Relaxed crystal structures

LaBiSbO6 (P-31c), relaxed in r2SCAN+rVV10:
{"group": "P-31c", "cell": {"a": 5.565, "c": 10.156}, "sites": [["La", "2b", 0, 0, 0], ["Bi", "2c", "1/3", "2/3", 0.25], ["Sb", "2d", "2/3", "1/3", 0.25], ["O", "12i", 0.0327, 0.3768, 0.6385]]}

LaBiSbO6 (C2/c), relaxed in r2SCAN+rVV10:
{"group": "C2/c", "cell": {"a": 35.768, "b": 5.118, "c": 5.557, "beta": 108.01}, "sites": [["Bi", "4e", 0, 0.2666, 0.25], ["Sb", "8f", 0.0833, 0.2478, 0.0152], ["La", "8f", 0.1649, 0.7314, 0.2548], ["Bi", "4d", 0.25, 0.75, 0], ["O", "8f", 0.0318, 0.4056, 0.9673], ["O", "8f", 0.0623, 0.0423, 0.6893], ["O", "8f", 0.136, 0.1268, 0.0772], ["O", "8f", 0.1041, 0.4549, 0.3424], ["O", "8f", 0.2011, 0.9367, 1.0075], ["O", "8f", 0.2199, 0.545, 0.6581]]}

LaBiSbO6 (P21/c), relaxed in r2SCAN+rVV10:
{"group": "P2_1/c", "cell": {"a": 23.251, "b": 5.598, "c": 7.818, "beta": 100.7}, "sites": [["La", "4e", 0.1237, 0.7674, 0.1194], ["Bi", "4e", 0.0553, 0.2713, 0.3169], ["O", "4e", 0.0564, 0.1168, 0.0712], ["O", "4e", 0.0248, 0.5974, 0.1922], ["O", "4e", 0.1329, 0.4821, 0.3503], ["O", "4e", 0.1162, 1.0065, 0.3893], ["Bi", "4e", 0.4494, 0.7818, 0.1206], ["Sb", "4e", 0.3924, 0.2643, 0.3052], ["O", "4e", 0.3948, 0.1586, 0.0568], ["O", "4e", 0.356, 0.5775, 0.2198], ["O", "4e", 0.4641, 0.4703, 0.325], ["O", "4e", 0.4453, -0.005, 0.3624], ["La", "4e", 0.7764, 0.7713, 0.0777], ["Sb", "4e", 0.7161, 0.2658, 0.2833], ["O", "4e", 0.7175, 0.1574, 0.0365], ["O", "4e", 0.6806, 0.5844, 0.2022], ["O", "4e", 0.7861, 0.477, 0.3074], ["O", "4e", 0.7714, 0.0055, 0.3461]]}

LaBiSbO6 (P21/c), relaxed in r2SCAN+rVV10:
{"group": "P2_1/c", "cell": {"a": 7.764, "b": 16.869, "c": 7.794, "beta": 100.72}, "sites": [["La", "4e", 0.3506, 0.257, 0.1017], ["La", "4e", 0.35, 0.59, 0.106], ["Bi", "4e", 0.3482, 0.9245, 0.1115], ["Bi", "4e", 0.155, 0.0891, 0.2973], ["Sb", "4e", 0.1668, 0.4196, 0.3017], ["Sb", "4e", 0.1676, 0.7577, 0.3013], ["O", "4e", 0.1663, 0.0456, 0.0442], ["O", "4e", 0.1693, 0.3811, 0.0605], ["O", "4e", 0.1726, 0.7154, 0.0557], ["O", "4e", 0.0537, 0.2003, 0.1993], ["O", "4e", 0.0738, 0.525, 0.2027], ["O", "4e", 0.0581, 0.8621, 0.2083], ["O", "4e", 0.3821, 0.1598, 0.3306], ["O", "4e", 0.3891, 0.4834, 0.3207], ["O", "4e", 0.3783, 0.8293, 0.3224], ["O", "4e", 0.3336, 0.9976, 0.36], ["O", "4e", 0.3199, 0.3307, 0.3698], ["O", "4e", 0.3357, 0.6721, 0.3685]]}

LaBiSbO6 (C2/c), relaxed in r2SCAN+rVV10:
{"group": "I2/c", "cell": {"a": 5.836, "b": 11.242, "c": 15.449, "beta": 97.98}, "sites": [["Bi", "4e", 0, 0.9042, 0.25], ["Sb", "8f", -0.0018, 0.0864, 0.085], ["Bi", "4e", 0, 0.3451, 0.25], ["La", "8f", -0.0035, 0.6395, 0.0785], ["O", "8f", 0.2114, 0.036, 0.0004], ["O", "8f", 0.2277, 0.0334, 0.3377], ["O", "8f", 0.2098, 0.0322, 0.6602], ["O", "8f", 0.1462, 0.2055, 0.1685], ["O", "8f", 0.1508, 0.2073, 0.4898], ["O", "8f", 0.1682, 0.2174, 0.8322]]}

LaBiSbO6 (P21/c), relaxed in r2SCAN+rVV10:
{"group": "P2_1/c", "cell": {"a": 9.935, "b": 5.598, "c": 23.418, "beta": 129.93}, "sites": [["La", "4e", 0.3578, 0.77, 0.0868], ["Bi", "4e", 0.3429, 0.7772, 0.7462], ["La", "4e", 0.3477, 0.7648, 0.4146], ["Bi", "4e", 0.1623, 0.2713, 0.9541], ["Sb", "4e", 0.1665, 0.2662, 0.6234], ["Sb", "4e", 0.1624, 0.2636, 0.2852], ["O", "4e", 0.1775, 0.1422, 0.0444], ["O", "4e", 0.1542, 0.1421, 0.7007], ["O", "4e", 0.1791, 0.1477, 0.3705], ["O", "4e", 0.0614, 0.6092, 0.9529], ["O", "4e", 0.0717, 0.5848, 0.6219], ["O", "4e", 0.0531, 0.5725, 0.284], ["O", "4e", 0.3867, 0.4888, 0.019], ["O", "4e", 0.3892, 0.4606, 0.6915], ["O", "4e", 0.3724, 0.479, 0.3451], ["O", "4e", 0.3436, 1.0041, 0.9926], ["O", "4e", 0.3157, -0.0094, 0.6526], ["O", "4e", 0.3342, 0.0086, 0.319]]}

LaBiSbO6 (P-1), relaxed in r2SCAN+rVV10:
{"group": "P-1", "cell": {"a": 7.6, "b": 9.779, "c": 7.859, "alpha": 67.34, "beta": 75.21, "gamma": 93.14}, "sites": [["Sb", "1a", 0, 0, 0], ["Sb", "1b", 0, 0, 0.5], ["Bi", "2i", 0.7434, 0.3362, 0.9003], ["Sb", "2i", 0.7894, 0.3493, 0.3849], ["La", "2i", 0.1793, 0.3387, 0.0235], ["La", "2i", 0.3133, 0.3376, 0.4931], ["Bi", "2i", 0.3949, 0.9988, 0.2188], ["O", "2i", 0.7701, 0.1007, 0.9919], ["O", "2i", 0.1513, 0.1886, 0.826], ["O", "2i", 0.0694, 0.05, 0.2128], ["O", "2i", 0.9772, 0.2159, 0.4439], ["O", "2i", 0.2624, 0.072, 0.44], ["O", "2i", 0.6621, 0.5418, 0.8399], ["O", "2i", 0.0067, 0.4829, 0.8092], ["O", "2i", 0.4688, 0.2348, 1.0087], ["O", "2i", 0.8078, 0.2987, 0.1591], ["O", "2i", 0.7997, 0.4013, 0.6018], ["O", "2i", 0.6343, 0.5049, 0.3217], ["O", "2i", 0.565, 0.2012, 0.5353]]}

LaBiSbO6 (P2/c), relaxed in r2SCAN+rVV10:
{"group": "P2/c", "cell": {"a": 5.518, "b": 9.702, "c": 10.141, "beta": 90.01}, "sites": [["La", "2a", 0, 0, 0], ["La", "2b", 0.5, 0.5, 0], ["Bi", "2f", 0.5, 0.1682, 0.25], ["Bi", "2e", 0, 0.6648, 0.25], ["Sb", "2f", 0.5, 0.8284, 0.25], ["Sb", "2e", 0, 0.3375, 0.25], ["O", "4g", 0.3541, 0.9656, 0.3651], ["O", "4g", 0.8591, 0.1979, 0.3685], ["O", "4g", 0.3003, 0.3421, 0.3555], ["O", "4g", 0.8039, 0.812, 0.362], ["O", "4g", 0.8715, 0.4984, 0.3615], ["O", "4g", 0.3308, 0.6789, 0.3546]]}

LaBiSbO6 (P21/c), relaxed in r2SCAN+rVV10:
{"group": "P2_1/a", "cell": {"a": 13.494, "b": 15.395, "c": 5.351, "beta": 107.56}, "sites": [["Bi", "4e", 0.1719, 0.0681, 0.1869], ["La", "4e", 0.1649, 0.3962, 0.1492], ["La", "4e", 0.1585, 0.732, 0.1363], ["Bi", "4e", 0.0728, 0.2485, 0.5976], ["Sb", "4e", 0.0705, 0.5813, 0.5791], ["Sb", "4e", 0.0697, 0.9201, 0.5789], ["O", "4e", 0.0261, 0.0223, 0.7442], ["O", "4e", 0.0127, 0.3574, 0.7548], ["O", "4e", 0.0246, 0.6842, 0.7433], ["O", "4e", 0.0588, 0.139, 0.3595], ["O", "4e", 0.0596, 0.4739, 0.3718], ["O", "4e", 0.0604, 0.815, 0.3563], ["O", "4e", 0.1728, 0.2168, 0.9602], ["O", "4e", 0.1639, 0.5396, 0.9099], ["O", "4e", 0.1637, 0.8689, 0.8929], ["O", "4e", 0.1977, 0.3058, 0.5308], ["O", "4e", 0.1951, 0.6312, 0.5163], ["O", "4e", 0.1915, 0.9711, 0.5104]]}

LaBiSbO6 (P21/c), relaxed in r2SCAN+rVV10:
{"group": "P2_1/c", "cell": {"a": 11.977, "b": 5.616, "c": 23.36, "beta": 140.51}, "sites": [["La", "4e", 0.3519, 0.7705, 0.1491], ["Bi", "4e", 0.3442, 0.7808, 0.483], ["La", "4e", 0.3489, 0.7521, 0.8194], ["Bi", "4e", 0.1633, 0.2798, 0.1551], ["Sb", "4e", 0.1678, 0.2765, 0.4879], ["Sb", "4e", 0.1603, 0.244, 0.8222], ["O", "4e", 0.1804, 0.1426, 0.0756], ["O", "4e", 0.1534, 0.1609, 0.4016], ["O", "4e", 0.1727, 0.1285, 0.7463], ["O", "4e", 0.0563, 0.6112, 0.0848], ["O", "4e", 0.0701, 0.5974, 0.4278], ["O", "4e", 0.0619, 0.5603, 0.7558], ["O", "4e", 0.3857, 0.501, 0.2408], ["O", "4e", 0.3839, 0.4825, 0.5646], ["O", "4e", 0.3819, 0.4372, 0.9041], ["O", "4e", 0.3439, 0.0133, 0.238], ["O", "4e", 0.3332, 1.0154, 0.565], ["O", "4e", 0.3149, -0.0266, 0.8968]]}

LaBiSbO6 (Cmc21), relaxed in r2SCAN+rVV10:
{"group": "Cmc2_1", "cell": {"a": 11.974, "b": 14.899, "c": 5.546}, "sites": [["La", "8b", 0.1723, 0.3269, 0.45], ["Bi", "4a", 0.5, 0.3214, 0.4609], ["Bi", "4a", 0, 0.4123, -0.0189], ["Sb", "8b", 0.3373, 0.4163, -0.0087], ["O", "4a", 0, 0.2961, 0.1964], ["O", "8b", 0.3417, 0.3064, 0.1964], ["O", "4a", 0, 0.3234, 0.7029], ["O", "8b", 0.3402, 0.333, 0.7176], ["O", "4a", 0, 0.4579, 0.3515], ["O", "8b", 0.3104, 0.4726, 0.315], ["O", "8b", 0.172, 0.3917, -0.0025], ["O", "4a", 0.5, 0.4346, 0.0124]]}

LaBiSbO6 (P21/c), relaxed in r2SCAN+rVV10:
{"group": "P2_1/a", "cell": {"a": 40.696, "b": 5.118, "c": 5.36, "beta": 108.18}, "sites": [["La", "4e", 0.0572, 0.1894, 0.1547], ["Bi", "4e", 0.0253, 0.7486, 0.5919], ["O", "4e", 0.0082, 0.0725, 0.7606], ["O", "4e", 0.0204, 0.4198, 0.3556], ["O", "4e", 0.0597, 0.6275, 0.9445], ["O", "4e", 0.0674, 0.9169, 0.5288], ["La", "4e", 0.3842, 0.1922, 0.1428], ["Sb", "4e", 0.3543, 0.7582, 0.576], ["O", "4e", 0.3389, 0.0727, 0.7342], ["O", "4e", 0.35, 0.4405, 0.3574], ["O", "4e", 0.3848, 0.6322, 0.9101], ["O", "4e", 0.3943, 0.9064, 0.5096], ["Bi", "4e", 0.7236, 0.2255, 0.1651], ["Sb", "4e", 0.6913, 0.7433, 0.592], ["O", "4e", 0.6755, 0.0505, 0.7511], ["O", "4e", 0.6885, 0.4245, 0.3737], ["O", "4e", 0.7235, 0.6022, 0.9192], ["O", "4e", 0.732, 0.9018, 0.5341]]}

LaBiSbO6 (P21/c), relaxed in r2SCAN+rVV10:
{"group": "P2_1/c", "cell": {"a": 7.59, "b": 12.768, "c": 11.024, "beta": 111.63}, "sites": [["La", "4e", 0.0457, 0.0739, 0.3428], ["La", "4e", 0.3829, 0.6241, 0.5135], ["Bi", "4e", 0.122, 0.1137, 0.0006], ["Bi", "4e", 0.47, 0.5988, 0.1774], ["Sb", "4e", 0.2119, 0.166, 0.6828], ["Sb", "4e", 0.2869, 0.6657, 0.8139], ["O", "4e", 0.0495, 0.5399, 0.405], ["O", "4e", 0.0597, 0.6309, 0.8561], ["O", "4e", 0.1555, 0.6498, 0.6234], ["O", "4e", 0.1553, 0.2207, 0.5025], ["O", "4e", 0.2073, 0.1839, 0.2244], ["O", "4e", 0.2146, 0.0249, 0.6072], ["O", "4e", 0.231, 0.6827, 0.2882], ["O", "4e", 0.2662, 0.1122, 0.8605], ["O", "4e", 0.3312, 0.5132, 0.8454], ["O", "4e", 0.3977, 0.0574, 0.1017], ["O", "4e", 0.4412, 0.6949, 0.995], ["O", "4e", 0.4948, 0.1804, 0.7472]]}
